Relaxed structures from a DFT study of interstitial H in amorphous In-Ga-Zn oxide (In:Ga:Zn = 5:1:6)

They can include metastable forms and reference structures, such as a clean host or a free molecule. Learned potentials proposed many of the starting structures, and made any amorphous part.

A periodic cell (Ga6HIn30O90Zn36, charge +1), relaxed in r2SCAN:
163
Lattice="12.7285 0 0 0 12.7285 0 0 0 12.7285" pbc="T T T"
O 4.446 3.017 0.016
O 8.15 2.982 0.016
O 5.192 7.135 0.199
In 4.874 5.01 0.34
Ga 12.482 8.462 0.287
O 11.709 2.262 0.375
Zn 11.335 4.243 0.421
O 0.282 5.122 0.446
O 8.314 5.886 0.372
In 7.042 10.423 0.499
O 12.466 10.331 0.57
Zn 3.928 1.232 0.977
Zn 9.262 7.436 0.977
O 3.33 8.978 1.248
O 2.066 1.031 1.329
O 9.072 10.437 1.31
In 10.803 11.606 1.368
Zn 1.283 11.836 1.396
O 9.718 0.758 1.472
O 2.944 5.963 1.569
O 5.756 1.372 1.686
In 8.236 4.302 1.803
Zn 5.174 8.338 1.773
O 0.404 7.877 1.938
In 7.725 0.652 2.033
O 10.284 4.006 2.049
O 5.995 4.539 2.084
O 12.357 0.042 2.261
In 0.853 5.699 2.291
H 3.433 6.305 2.338
O 6.319 9.753 2.295
In 11.226 2.015 2.488
Zn 1.903 8.974 2.57
O 9.929 7.844 2.757
O 7.856 2.589 3.047
O 0.19 3.245 2.99
Zn 8.927 9.584 3.037
O 1.479 10.801 3.055
In 1.75 1.903 3.238
O 5.019 7.105 3.309
Zn 11.773 8.211 3.315
In 5.676 2.728 3.359
O 3.576 2.849 3.486
Ga 6.186 5.722 3.544
O 8.008 5.695 3.51
O 10.655 10.81 3.626
O 7.789 12.098 3.593
O 12.031 6.174 3.745
O 4.618 12.169 3.866
Zn 12.575 11.777 3.974
O 1.759 5.444 4.18
In 9.926 6.125 4.185
In 6.296 10.753 4.193
O 2.299 8.286 4.348
O 10.47 1.337 4.402
Zn 9.5 12.387 4.388
Zn 9.155 2.805 4.509
In 2.949 11.186 4.455
O 1.587 0.3 4.602
Ga 4.043 7.86 4.696
O 5.39 4.602 4.801
O 8.098 9.521 4.777
In 12.623 4.328 4.868
O 4.609 9.593 4.903
In 3.201 4.242 5.016
O 6.058 1.718 5.111
O 10.56 4.254 5.097
Zn 0.942 7.117 5.108
O 12.409 8.78 5.073
O 1.404 2.941 5.464
Zn 4.87 0.354 5.566
In 10.484 9.856 5.607
O 9.968 7.558 5.806
O 12.215 11.488 5.891
O 8.285 3.423 6.115
O 4.057 6.718 6.109
Ga 1.613 1.257 6.199
Zn 8.086 8.181 6.177
O 9.521 11.718 6.281
O 5.899 11.538 6.352
O 0.233 5.859 6.51
Ga 6.972 2.281 6.553
In 0.707 9.971 6.613
O 2.644 10.999 6.591
O 3.43 1.095 6.758
In 5.538 5.277 6.821
Zn 4.622 10.168 6.828
Zn 10.034 3.664 6.929
O 7.301 6.589 7.017
In 11.154 0.255 7.076
O 3.256 4.318 7.101
In 11.426 7.103 7.319
In 7.719 11.536 7.421
O 11.353 9.262 7.521
O 0.427 0.95 7.552
O 7.567 0.893 7.627
O 5.823 3.287 7.586
Zn 3.095 7.566 7.578
O 1.368 8.433 7.726
O 7.72 9.437 7.681
Zn 1.508 4.984 7.756
O 10.393 2.038 7.928
Zn 3.946 2.627 7.872
O 10.287 5.324 7.965
O 4.537 8.779 8.058
Zn 3.203 12.289 8.055
Zn 6.225 7.788 8.27
Zn 8.371 5.697 8.428
O 5.508 5.964 8.794
O 0.439 3.809 8.937
O 10.836 11.886 8.853
O 2.258 6.376 8.996
In 8.616 1.845 9.129
Ga 11.153 10.112 9.151
O 2.685 0.907 9.42
O 8.115 3.883 9.356
In 0.83 1.821 9.477
O 11.918 6.943 9.472
O 4.238 11.422 9.484
Zn 6.156 3.563 9.608
In 11.533 4.828 9.595
Zn 7.96 9.519 9.641
O 4.165 3.37 9.675
In 3.876 5.412 9.81
O 7.639 11.519 9.762
In 1.154 8.102 9.851
Zn 4.646 9.471 9.943
O 0.035 9.921 10.037
O 6.385 8.5 10.097
O 9.816 9.276 10.111
O 6.641 1.613 10.342
O 8.623 6.52 10.25
Zn 11.158 0.049 10.518
Zn 10.332 7.406 10.6
In 5.836 12.27 10.616
O 9.624 1.204 10.8
Zn 2.899 12.35 10.847
O 3.113 8.781 10.886
O 0.235 0.359 11.001
Zn 3.518 2.287 11.091
O 10.58 4.391 11.334
In 8.479 4.631 11.341
Zn 8.686 12.252 11.306
O 1.616 2.705 11.372
O 6.248 4.961 11.361
Zn 0.361 11.056 11.524
In 6.883 7.117 11.58
O 3.162 5.481 11.729
O 4.385 0.608 11.817
O 0.943 7.654 11.908
O 5.41 10.553 11.906
O 10.397 11.52 11.911
Zn 1.56 4.459 12.023
Zn 9.74 9.671 12.128
O 2.129 11.425 12.333
In 6.302 1.996 12.374
In 2.953 7.438 12.539
O 10.782 7.977 12.48
O 8.004 8.645 12.517
Zn 3.61 10.2 12.457
Zn 0.672 1.526 12.633
Zn 9.86 1.927 12.565
O 7.305 12.556 12.671

A periodic cell (Ga6HIn30O90Zn36, charge +1), relaxed in HSE06:
163
Lattice="12.7285 0 0 0 12.7285 0 0 0 12.7285" pbc="T T T"
O 4.476 3.028 0.002
O 8.139 2.989 0.009
O 5.214 7.127 0.185
In 4.929 5.012 0.31
Ga 12.49 8.481 0.261
O 11.697 2.225 0.377
Zn 11.368 4.21 0.445
O 8.332 5.878 0.385
O 0.326 5.066 0.523
O 12.456 10.344 0.541
In 7.044 10.434 0.491
Zn 3.924 1.243 0.967
Zn 9.271 7.439 0.986
O 3.328 8.973 1.215
O 2.058 1.021 1.339
O 9.072 10.419 1.333
In 10.772 11.6 1.326
Zn 1.263 11.823 1.401
O 9.688 0.737 1.458
O 2.947 6.019 1.566
O 5.757 1.381 1.686
In 8.245 4.295 1.803
Zn 5.17 8.335 1.758
O 0.38 7.931 1.931
O 10.271 3.946 2.038
In 7.713 0.652 2.058
O 6 4.548 2.081
O 6.221 9.828 2.239
In 0.883 5.822 2.292
H 3.46 6.356 2.315
O 12.31 12.704 2.258
In 11.201 1.959 2.482
Zn 1.925 8.989 2.557
O 9.922 7.837 2.777
O 7.836 2.592 3.039
O 0.141 3.123 3.041
Zn 8.927 9.581 3.081
O 1.492 10.803 3.076
In 1.756 1.892 3.237
In 5.671 2.739 3.35
O 5.072 7.13 3.314
Zn 11.762 8.249 3.329
O 3.573 2.832 3.49
Ga 6.203 5.722 3.541
O 8.025 5.669 3.522
O 7.763 12.096 3.603
O 12.036 6.196 3.74
O 10.633 10.742 3.695
O 4.612 12.197 3.876
Zn 12.556 11.749 3.981
O 1.728 5.37 4.154
In 9.931 6.146 4.2
O 2.302 8.143 4.249
In 6.249 10.744 4.16
O 10.423 1.312 4.375
Zn 9.474 12.351 4.414
Zn 9.157 2.815 4.491
In 2.939 11.252 4.463
O 1.57 0.317 4.612
Ga 4.044 7.858 4.675
O 7.934 9.468 4.72
In 12.619 4.307 4.819
O 5.369 4.628 4.794
O 4.522 9.62 4.872
In 3.192 4.222 5.005
O 6.036 1.77 5.122
O 10.571 4.279 5.095
Zn 0.921 7.088 5.094
O 12.454 8.793 5.09
O 1.399 2.962 5.505
Zn 4.898 0.369 5.575
In 10.552 9.856 5.664
O 9.973 7.596 5.811
O 12.229 11.477 5.918
O 8.309 3.413 6.111
O 4.086 6.766 6.117
Ga 1.606 1.276 6.208
Zn 8.063 8.203 6.168
O 5.888 11.536 6.346
O 9.527 11.683 6.307
O 0.217 5.865 6.504
Ga 6.98 2.304 6.552
In 0.734 9.967 6.634
O 2.632 11.022 6.582
O 3.425 1.11 6.763
In 5.525 5.301 6.812
Zn 4.599 10.167 6.8
Zn 10.054 3.651 6.921
O 7.299 6.592 7.037
In 11.165 0.229 7.107
O 3.263 4.343 7.077
In 11.416 7.079 7.325
In 7.7 11.543 7.402
O 11.389 9.231 7.547
O 7.558 0.9 7.619
O 0.427 0.953 7.563
O 5.847 3.324 7.584
Zn 3.125 7.576 7.605
Zn 1.49 4.97 7.738
O 7.738 9.464 7.67
Zn 3.972 2.659 7.843
O 1.42 8.479 7.771
O 10.377 2.004 7.913
O 10.296 5.31 7.975
O 4.562 8.805 8.063
Zn 3.201 12.314 8.06
Zn 6.221 7.78 8.282
Zn 8.376 5.683 8.437
O 5.469 5.966 8.786
O 0.422 3.794 8.94
O 10.88 11.857 8.863
O 2.244 6.365 8.989
In 8.609 1.842 9.12
Ga 11.169 10.087 9.171
O 2.673 0.915 9.435
O 8.134 3.869 9.376
In 0.834 1.823 9.485
O 11.919 6.926 9.469
O 4.24 11.442 9.482
Zn 6.167 3.588 9.615
In 11.537 4.826 9.604
Zn 7.962 9.537 9.621
O 4.174 3.377 9.661
In 3.847 5.399 9.791
O 7.625 11.533 9.75
In 1.162 8.091 9.859
Zn 4.661 9.481 9.945
O 6.405 8.494 10.098
O 9.815 9.264 10.106
O 0.033 9.888 10.072
O 8.634 6.506 10.262
O 6.638 1.606 10.353
Zn 11.139 0.04 10.528
Zn 10.338 7.401 10.604
In 5.831 12.28 10.604
O 9.613 1.208 10.787
O 3.122 8.773 10.878
Zn 2.919 12.355 10.85
O 0.22 0.37 10.989
Zn 3.531 2.293 11.077
O 10.602 4.409 11.347
Zn 8.656 12.275 11.298
O 1.629 2.714 11.38
In 8.502 4.632 11.354
O 6.287 4.976 11.352
Zn 0.387 11.072 11.51
In 6.906 7.123 11.574
O 3.198 5.483 11.727
O 4.394 0.617 11.817
O 0.958 7.639 11.914
O 5.423 10.566 11.878
O 10.354 11.513 11.904
Zn 1.612 4.455 12.082
Zn 9.732 9.656 12.12
O 2.14 11.431 12.333
In 6.311 1.979 12.381
In 2.98 7.438 12.516
O 10.789 7.98 12.481
O 7.999 8.651 12.526
Zn 3.626 10.205 12.451
Zn 0.672 1.534 12.624
Zn 9.841 1.926 12.567
O 7.299 12.555 12.69

A periodic cell (Ga6HIn30O90Zn36, charge +1), relaxed in r2SCAN:
163
Lattice="12.7285 0 0 0 12.7285 0 0 0 12.7285" pbc="T T T"
O 8.248 3.002 0.036
O 5.276 7.141 0.242
In 4.866 4.988 0.268
O 0.147 5.413 0.327
Ga 12.491 7.254 0.274
O 11.754 2.391 0.443
Zn 11.298 4.315 0.442
O 8.304 5.939 0.403
In 6.98 10.478 0.468
Zn 4.023 1.162 0.945
Zn 9.271 7.442 1.039
O 11.817 9.947 0.989
O 2.791 5.575 1.074
O 3.345 8.95 1.136
O 2.142 1.193 1.397
O 9.75 0.9 1.499
In 10.698 11.699 1.473
Zn 1.341 12.093 1.543
O 5.816 1.324 1.747
O 8.623 11.074 1.712
In 8.257 4.312 1.818
Zn 5.13 8.351 1.802
O 0.493 7.701 1.93
In 7.787 0.497 2
O 10.312 4.107 2.099
O 6.035 4.563 2.054
O 12.34 0.115 2.293
In 1.061 5.535 2.319
O 6.19 9.854 2.281
Zn 1.894 8.98 2.395
In 11.275 2.114 2.525
O 9.979 8.057 2.714
Zn 11.815 8.918 2.806
O 0.315 3.396 2.907
Zn 8.859 9.68 3.045
O 1.472 10.816 3.01
O 7.872 2.605 3.071
In 1.896 2.087 3.348
In 5.729 2.76 3.377
O 5.13 7.179 3.354
Ga 6.26 5.781 3.479
O 8.102 5.773 3.494
O 10.552 10.924 3.649
O 12.1 6.12 3.701
O 3.692 2.991 3.766
O 4.543 12.04 3.915
Zn 12.694 11.959 4.028
O 7.637 12.455 3.977
In 10.058 6.309 4.097
O 1.851 5.564 4.23
O 2.348 8.475 4.269
In 6.236 10.677 4.26
O 10.454 1.492 4.412
H 7.098 0.449 4.455
Zn 9.146 3.002 4.494
In 2.98 10.849 4.469
Zn 9.583 12.502 4.515
O 1.572 0.402 4.575
Ga 4.025 7.8 4.695
O 5.583 4.632 4.799
Zn 0.762 7.259 4.797
O 12.408 8.977 4.819
O 8.023 9.563 4.767
In 12.616 4.399 4.882
O 6.173 1.51 5.058
O 10.513 4.355 5.133
O 4.668 9.48 5.098
In 3.344 4.542 5.23
O 1.385 3.026 5.464
Zn 4.738 0.308 5.563
In 10.548 9.903 5.59
O 10.029 7.683 5.786
O 12.218 11.575 5.89
O 3.94 6.554 6.016
Ga 1.578 1.319 6.19
O 8.12 3.53 6.172
Zn 8.141 8.275 6.214
O 5.957 11.553 6.327
O 9.567 11.718 6.348
O 0.189 5.987 6.427
In 0.714 10.015 6.528
Ga 7.022 2.088 6.56
O 2.635 10.992 6.581
In 6.309 4.954 6.712
O 3.378 1.06 6.776
Zn 10.002 3.708 6.931
Zn 4.737 10.202 7.044
O 7.514 6.638 7.081
In 11.179 0.269 7.198
O 3.092 4.252 7.317
In 11.431 7.146 7.336
Zn 3.058 7.554 7.435
O 5.814 3.063 7.528
O 11.438 9.31 7.534
In 7.727 11.498 7.48
O 0.422 1.036 7.571
O 7.732 0.84 7.659
Zn 1.344 5.061 7.683
O 1.395 8.524 7.677
O 7.821 9.443 7.738
O 10.36 2.089 7.908
Zn 3.95 2.55 7.854
O 10.333 5.351 7.992
O 4.59 8.588 8.04
Zn 3.151 12.237 8.108
Zn 6.193 7.543 8.346
Zn 8.485 5.741 8.546
O 5.664 5.629 8.627
O 0.396 3.845 8.894
O 2.189 6.439 8.893
O 4.598 11.294 9.029
O 10.971 11.901 8.979
In 8.665 1.842 9.21
Ga 11.248 10.115 9.206
In 3.779 5.232 9.345
O 8.139 3.876 9.356
O 2.573 0.715 9.506
In 0.871 1.933 9.478
O 11.974 6.956 9.48
Zn 6.158 3.622 9.644
In 11.551 4.847 9.644
O 4.21 3.219 9.662
Zn 7.994 9.504 9.695
In 1.236 8.181 9.772
O 7.603 11.488 9.803
Zn 4.733 9.439 9.891
O 6.446 8.396 10.118
O 9.891 9.287 10.166
O 0.046 9.912 10.229
O 8.649 6.536 10.317
O 6.619 1.593 10.353
Zn 10.354 7.401 10.523
In 5.683 12.297 10.541
Zn 11.332 12.623 10.742
O 9.721 1.129 10.822
O 3.134 8.904 10.824
O 0.303 0.641 11.083
Zn 3.542 2.213 11.112
Zn 2.179 12.474 11.127
O 10.571 4.342 11.34
Zn 8.666 12.229 11.272
O 1.717 2.937 11.434
In 8.489 4.632 11.367
O 6.354 4.924 11.398
O 3.412 5.603 11.352
In 6.981 7.151 11.704
O 4.07 0.4 11.808
O 5.373 10.55 11.833
O 1.028 7.963 11.921
O 10.319 11.498 12.043
Zn 1.9 4.65 12.229
Zn 10.099 9.567 12.201
Zn 0.34 9.977 12.168
In 6.44 1.997 12.402
In 3.114 7.421 12.392
O 10.799 7.615 12.441
Zn 3.55 10.287 12.393
Zn 9.953 1.947 12.533
O 8.2 8.814 12.612
O 1.824 11.227 12.552
O 7.245 12.637 12.606
Zn 0.752 1.8 12.696
O 4.568 2.929 12.707

A periodic cell (Ga6HIn30O90Zn36, charge +1), relaxed in HSE06:
163
Lattice="12.7285 0 0 0 12.7285 0 0 0 12.7285" pbc="T T T"
O 8.23 3.005 0.029
O 5.283 7.131 0.236
In 4.882 4.989 0.258
O 0.144 5.415 0.344
Ga 12.495 7.253 0.275
O 11.741 2.378 0.439
Zn 11.301 4.303 0.438
O 8.305 5.931 0.406
In 6.979 10.484 0.483
Zn 4.019 1.175 0.93
Zn 9.273 7.442 1.031
O 11.809 9.955 0.986
O 2.791 5.576 1.066
O 3.344 8.929 1.124
O 2.14 1.207 1.406
O 9.737 0.889 1.5
In 10.684 11.693 1.474
Zn 1.348 12.103 1.56
O 8.625 11.063 1.725
O 5.811 1.331 1.753
In 8.254 4.307 1.813
Zn 5.129 8.34 1.8
O 0.486 7.709 1.931
In 7.782 0.506 2.009
O 10.296 4.068 2.084
O 6.033 4.566 2.057
O 12.32 0.094 2.287
In 1.064 5.545 2.31
O 6.152 9.876 2.267
Zn 1.892 8.988 2.38
In 11.273 2.1 2.512
O 9.972 8.044 2.718
Zn 11.796 8.918 2.801
O 0.309 3.402 2.904
O 1.496 10.827 3.026
O 7.853 2.615 3.065
Zn 8.868 9.676 3.071
In 1.899 2.126 3.339
In 5.722 2.766 3.377
O 5.16 7.18 3.36
Ga 6.274 5.772 3.483
O 8.115 5.759 3.495
O 12.088 6.124 3.695
O 10.547 10.891 3.67
O 3.69 3.016 3.774
O 4.529 12.001 3.931
Zn 12.723 11.979 4.039
O 7.633 12.458 3.971
In 10.056 6.319 4.107
O 1.849 5.579 4.209
O 2.383 8.489 4.246
In 6.229 10.668 4.255
H 7.094 0.442 4.445
O 10.439 1.49 4.378
Zn 9.15 3.011 4.473
In 3.005 10.772 4.47
Zn 9.588 12.492 4.518
O 1.521 0.484 4.564
Ga 4.043 7.789 4.689
O 5.584 4.65 4.813
Zn 0.768 7.262 4.785
O 12.439 8.981 4.839
O 7.974 9.543 4.755
In 12.609 4.418 4.865
O 6.161 1.511 5.052
O 10.519 4.363 5.131
O 4.69 9.457 5.117
In 3.329 4.563 5.231
O 1.377 3.083 5.477
Zn 4.729 0.299 5.553
In 10.592 9.91 5.61
O 10.034 7.696 5.787
O 12.231 11.568 5.906
O 3.899 6.561 6.006
Ga 1.566 1.369 6.182
O 8.123 3.514 6.165
Zn 8.14 8.284 6.223
O 5.966 11.553 6.328
O 0.185 5.999 6.428
O 9.584 11.712 6.352
Ga 7.021 2.077 6.548
In 0.728 10.013 6.541
O 2.627 10.996 6.552
In 6.333 4.937 6.712
O 3.363 1.073 6.763
Zn 10.006 3.691 6.921
O 7.514 6.627 7.096
Zn 4.758 10.2 7.053
In 11.195 0.254 7.217
O 3.09 4.261 7.31
In 11.421 7.132 7.333
Zn 3.064 7.563 7.449
O 5.831 3.059 7.521
O 11.452 9.289 7.541
In 7.735 11.505 7.465
O 0.413 1.07 7.561
O 7.726 0.837 7.659
Zn 1.331 5.049 7.689
O 1.432 8.573 7.722
O 7.849 9.469 7.735
Zn 3.963 2.566 7.83
O 10.342 2.06 7.892
O 10.336 5.336 7.991
O 4.607 8.585 8.045
Zn 3.145 12.248 8.093
Zn 6.184 7.512 8.368
O 5.644 5.61 8.608
Zn 8.495 5.729 8.558
O 0.385 3.84 8.919
O 2.188 6.435 8.895
O 4.582 11.298 9.032
O 11.012 11.882 8.98
In 8.66 1.838 9.2
Ga 11.258 10.095 9.211
In 3.77 5.226 9.34
O 8.139 3.859 9.371
O 2.556 0.714 9.497
In 0.871 1.93 9.476
O 11.958 6.941 9.47
O 4.212 3.225 9.648
Zn 6.157 3.626 9.647
In 11.542 4.847 9.643
Zn 7.988 9.516 9.687
In 1.24 8.173 9.783
O 7.593 11.495 9.805
Zn 4.733 9.434 9.89
O 6.454 8.387 10.124
O 9.89 9.286 10.167
O 0.04 9.881 10.246
O 8.651 6.527 10.325
O 6.61 1.57 10.368
Zn 10.352 7.404 10.534
In 5.673 12.291 10.531
Zn 11.32 12.624 10.743
O 9.707 1.133 10.811
O 3.142 8.889 10.834
O 0.296 0.653 11.071
Zn 3.552 2.226 11.103
Zn 2.176 12.486 11.129
O 10.566 4.361 11.334
O 3.422 5.601 11.346
Zn 8.65 12.241 11.277
O 1.725 2.937 11.439
In 8.486 4.632 11.372
O 6.364 4.946 11.395
In 6.987 7.151 11.707
O 4.07 0.412 11.797
O 5.384 10.571 11.841
O 1.04 7.941 11.921
O 10.308 11.507 12.049
Zn 1.908 4.653 12.227
Zn 10.089 9.575 12.198
Zn 0.355 9.977 12.177
In 6.443 1.977 12.406
In 3.125 7.408 12.387
O 10.807 7.621 12.447
Zn 3.557 10.274 12.395
Zn 9.931 1.939 12.538
O 8.188 8.818 12.62
O 1.833 11.233 12.559
O 7.252 12.639 12.639
Zn 0.743 1.809 12.685
O 4.594 2.938 12.695

A periodic cell (Ga6HIn30O90Zn36, charge +1), relaxed in r2SCAN:
163
Lattice="12.7285 0 0 0 12.7285 0 0 0 12.7285" pbc="T T T"
O 8.239 3.014 0.019
O 5.212 7.15 0.223
In 4.902 4.987 0.292
O 0.169 5.433 0.343
Ga 12.511 7.304 0.264
O 11.739 2.393 0.419
Zn 11.283 4.319 0.384
O 8.296 5.901 0.355
In 7.073 10.446 0.452
Zn 3.98 1.228 0.925
Zn 9.234 7.433 1.005
O 12.065 10.019 1.067
O 3.376 9.036 1.156
O 2.1 1.153 1.34
O 9.03 10.508 1.326
O 2.762 4.832 1.431
O 9.745 0.845 1.492
In 10.779 11.688 1.456
Zn 1.287 12.027 1.507
O 5.771 1.398 1.718
In 8.264 4.34 1.811
Zn 5.18 8.379 1.797
O 0.54 7.646 1.932
In 7.752 0.664 2.077
H 3.076 4.149 2.077
O 10.324 4.122 2.059
O 6.025 4.58 2.062
O 12.377 0.161 2.314
O 6.339 9.807 2.27
In 0.858 5.492 2.388
Zn 1.896 8.974 2.439
In 11.238 2.116 2.515
O 10.023 7.956 2.689
Zn 11.806 8.933 2.814
O 0.253 3.366 2.961
Zn 8.875 9.612 3.019
O 1.488 10.813 3.02
O 7.871 2.634 3.059
In 1.798 1.98 3.288
O 5.099 7.176 3.323
In 5.698 2.785 3.376
O 3.58 3.066 3.398
Ga 6.244 5.785 3.517
O 8.076 5.784 3.474
O 10.663 10.876 3.623
O 7.818 12.144 3.653
O 12.083 6.109 3.787
O 4.591 12.143 3.861
Zn 12.624 11.888 4.015
In 10.033 6.268 4.115
O 1.822 5.58 4.228
In 6.318 10.767 4.201
O 2.322 8.444 4.305
O 10.477 1.413 4.392
In 2.991 11.03 4.442
Zn 9.164 2.888 4.524
Zn 9.522 12.452 4.463
O 1.619 0.339 4.584
Ga 4.034 7.872 4.668
O 5.476 4.644 4.787
O 12.382 8.942 4.845
O 8.138 9.531 4.786
Zn 0.765 7.252 4.853
In 3.266 4.419 5.043
In 12.623 4.369 4.971
O 4.671 9.575 4.955
O 5.988 1.766 5.141
O 10.55 4.302 5.119
O 1.457 2.979 5.411
Zn 4.852 0.332 5.553
In 10.49 9.87 5.587
O 9.997 7.614 5.815
O 12.232 11.554 5.901
O 4.03 6.649 6.028
O 8.272 3.436 6.141
Ga 1.639 1.282 6.186
Zn 8.109 8.218 6.215
O 5.993 11.561 6.272
O 9.551 11.736 6.331
O 0.227 5.952 6.486
In 0.729 9.985 6.493
Ga 6.973 2.273 6.568
O 2.654 11.016 6.572
O 3.434 1.104 6.784
In 5.614 5.307 6.811
Zn 10.04 3.667 6.932
Zn 4.71 10.249 6.91
O 7.339 6.605 7.041
O 3.244 4.348 7.135
In 11.196 0.254 7.153
In 11.418 7.125 7.33
O 0.445 1.049 7.537
Zn 3.117 7.583 7.495
O 11.417 9.29 7.529
In 7.723 11.548 7.468
O 5.841 3.317 7.591
O 1.4 8.478 7.64
O 7.57 0.909 7.667
Zn 1.504 5.097 7.693
O 7.782 9.454 7.739
Zn 3.985 2.654 7.803
O 10.408 2.052 7.937
O 10.304 5.334 7.978
O 4.603 8.706 7.972
Zn 3.205 12.285 8.093
Zn 6.27 7.754 8.327
Zn 8.385 5.648 8.416
O 5.493 5.928 8.801
O 0.464 3.887 8.854
O 10.939 11.89 8.928
O 2.262 6.448 8.969
O 4.653 11.383 9.011
In 8.669 1.811 9.166
Ga 11.211 10.108 9.198
In 0.876 1.956 9.436
O 8.123 3.842 9.368
O 2.606 0.763 9.497
O 11.946 6.973 9.481
Zn 6.147 3.57 9.623
In 11.574 4.856 9.586
O 4.138 3.308 9.651
In 3.8 5.337 9.724
In 1.175 8.192 9.732
Zn 7.999 9.564 9.713
Zn 4.713 9.548 9.811
O 7.651 11.549 9.829
O 6.403 8.521 10.126
O 8.597 6.514 10.213
O 9.868 9.305 10.2
O 0.036 9.931 10.191
O 6.577 1.605 10.375
Zn 10.285 7.405 10.535
In 5.718 12.318 10.544
O 3.096 9.023 10.687
Zn 11.334 12.645 10.656
O 9.711 1.148 10.808
O 0.306 0.641 11.012
Zn 3.542 2.166 11.053
Zn 2.167 12.473 11.069
O 10.591 4.417 11.299
In 8.489 4.639 11.325
Zn 8.734 12.226 11.332
O 1.71 2.895 11.407
O 6.28 4.965 11.351
In 6.922 7.129 11.594
O 3.238 5.678 11.695
O 4.079 0.382 11.817
O 1.06 7.984 11.9
O 5.412 10.602 11.879
O 10.457 11.514 11.999
Zn 0.327 10.013 12.115
In 3.187 7.696 12.262
Zn 9.969 9.611 12.294
In 6.439 1.982 12.415
Zn 1.808 4.514 12.354
O 10.814 7.683 12.444
Zn 9.929 1.919 12.54
O 8.083 8.661 12.507
Zn 3.634 10.514 12.504
O 1.845 11.25 12.509
O 4.566 2.951 12.628
Zn 0.714 1.742 12.651
O 7.343 12.62 12.715

A periodic cell (Ga6HIn30O90Zn36, charge +1), relaxed in HSE06:
163
Lattice="12.7285 0 0 0 12.7285 0 0 0 12.7285" pbc="T T T"
O 8.217 3.019 0.007
O 7.345 12.622 0.011
O 5.22 7.153 0.213
In 4.931 4.998 0.281
Ga 12.518 7.292 0.259
O 11.722 2.366 0.408
Zn 11.287 4.294 0.37
O 0.165 5.425 0.351
O 8.298 5.895 0.359
In 7.081 10.456 0.462
Zn 3.967 1.263 0.927
Zn 9.237 7.434 1.003
O 3.365 9.019 1.143
O 12.077 10.035 1.072
O 9.028 10.486 1.347
O 2.086 1.153 1.361
O 2.752 4.848 1.446
O 9.727 0.826 1.489
In 10.759 11.673 1.451
Zn 1.271 12.017 1.52
O 5.773 1.415 1.719
In 8.266 4.337 1.805
Zn 5.176 8.371 1.794
O 0.531 7.64 1.928
O 10.308 4.074 2.034
In 7.745 0.674 2.095
H 3.07 4.166 2.079
O 6.027 4.596 2.062
O 6.229 9.886 2.223
O 12.347 0.126 2.314
In 0.844 5.492 2.386
In 11.23 2.094 2.496
Zn 1.908 8.955 2.458
O 10.021 7.944 2.699
Zn 11.804 8.912 2.802
O 0.237 3.35 2.948
O 7.856 2.645 3.049
O 1.512 10.805 3.038
Zn 8.909 9.616 3.063
In 1.794 2 3.294
O 5.153 7.205 3.345
In 5.698 2.797 3.372
O 3.582 3.065 3.402
Ga 6.262 5.789 3.519
O 8.095 5.765 3.478
O 10.643 10.843 3.659
O 7.804 12.153 3.658
O 12.07 6.104 3.776
O 4.605 12.187 3.866
Zn 12.625 11.878 4.02
In 10.034 6.28 4.131
O 1.786 5.517 4.228
In 6.295 10.77 4.176
O 2.317 8.35 4.279
O 10.456 1.411 4.355
In 2.994 11.117 4.435
Zn 9.168 2.902 4.506
Zn 9.513 12.441 4.475
O 1.616 0.352 4.575
Ga 4.04 7.881 4.663
O 8.012 9.498 4.74
O 5.472 4.661 4.783
Zn 0.763 7.224 4.856
O 12.412 8.944 4.861
O 4.608 9.615 4.916
In 3.27 4.418 5.027
In 12.623 4.366 4.951
O 5.991 1.806 5.146
O 10.563 4.313 5.12
O 1.435 2.966 5.4
Zn 4.888 0.353 5.563
In 10.564 9.88 5.623
O 10.001 7.647 5.814
O 12.254 11.533 5.918
O 4.044 6.662 6.023
O 8.297 3.423 6.142
Ga 1.639 1.287 6.184
Zn 8.1 8.245 6.209
O 5.991 11.561 6.27
O 9.568 11.715 6.343
O 0.206 5.947 6.487
In 0.77 9.965 6.486
Ga 6.983 2.292 6.572
O 2.648 11.038 6.552
O 3.432 1.114 6.783
In 5.609 5.328 6.803
Zn 10.061 3.654 6.925
Zn 4.683 10.255 6.871
O 7.337 6.611 7.05
O 3.226 4.344 7.096
In 11.22 0.224 7.182
In 11.407 7.11 7.331
O 0.454 1.045 7.54
Zn 3.146 7.572 7.519
O 11.443 9.264 7.545
In 7.719 11.557 7.451
O 5.852 3.345 7.584
O 7.573 0.916 7.667
Zn 1.487 5.076 7.695
O 1.437 8.492 7.657
O 7.804 9.483 7.732
Zn 3.992 2.682 7.786
O 10.411 2.02 7.919
O 4.625 8.725 7.947
O 10.302 5.326 7.98
Zn 3.209 12.311 8.099
Zn 6.27 7.759 8.332
Zn 8.384 5.64 8.422
O 5.457 5.949 8.777
O 0.439 3.865 8.867
O 10.982 11.865 8.94
O 2.256 6.417 8.962
O 4.628 11.397 9.037
In 8.686 1.813 9.151
Ga 11.234 10.083 9.211
In 0.876 1.948 9.441
O 8.123 3.824 9.383
O 2.604 0.786 9.507
O 11.939 6.955 9.473
O 4.14 3.332 9.641
Zn 6.147 3.549 9.622
In 11.566 4.855 9.585
In 3.805 5.351 9.739
In 1.186 8.172 9.727
Zn 8.001 9.581 9.7
Zn 4.703 9.55 9.795
O 7.635 11.559 9.826
O 6.409 8.526 10.126
O 8.596 6.508 10.22
O 9.873 9.3 10.196
O 0.047 9.895 10.207
O 6.552 1.591 10.394
Zn 10.286 7.403 10.543
In 5.707 12.316 10.548
O 3.099 8.931 10.622
Zn 11.328 12.637 10.673
O 9.702 1.147 10.796
O 0.308 0.639 11.006
Zn 3.549 2.185 11.046
Zn 2.181 12.488 11.085
O 10.58 4.429 11.288
In 8.481 4.645 11.328
O 6.287 4.997 11.34
Zn 8.714 12.241 11.328
O 1.714 2.9 11.42
In 6.929 7.144 11.589
O 3.257 5.683 11.704
O 4.08 0.399 11.829
O 1.071 7.965 11.902
O 5.418 10.621 11.888
O 10.43 11.515 12.006
Zn 0.372 9.991 12.128
In 3.202 7.704 12.246
Zn 9.964 9.609 12.284
In 6.435 1.966 12.425
Zn 1.827 4.521 12.366
Zn 9.898 1.909 12.544
O 10.823 7.686 12.451
O 8.076 8.668 12.512
O 1.876 11.249 12.522
Zn 0.71 1.747 12.647
O 4.584 2.971 12.625
Zn 3.679 10.554 12.603
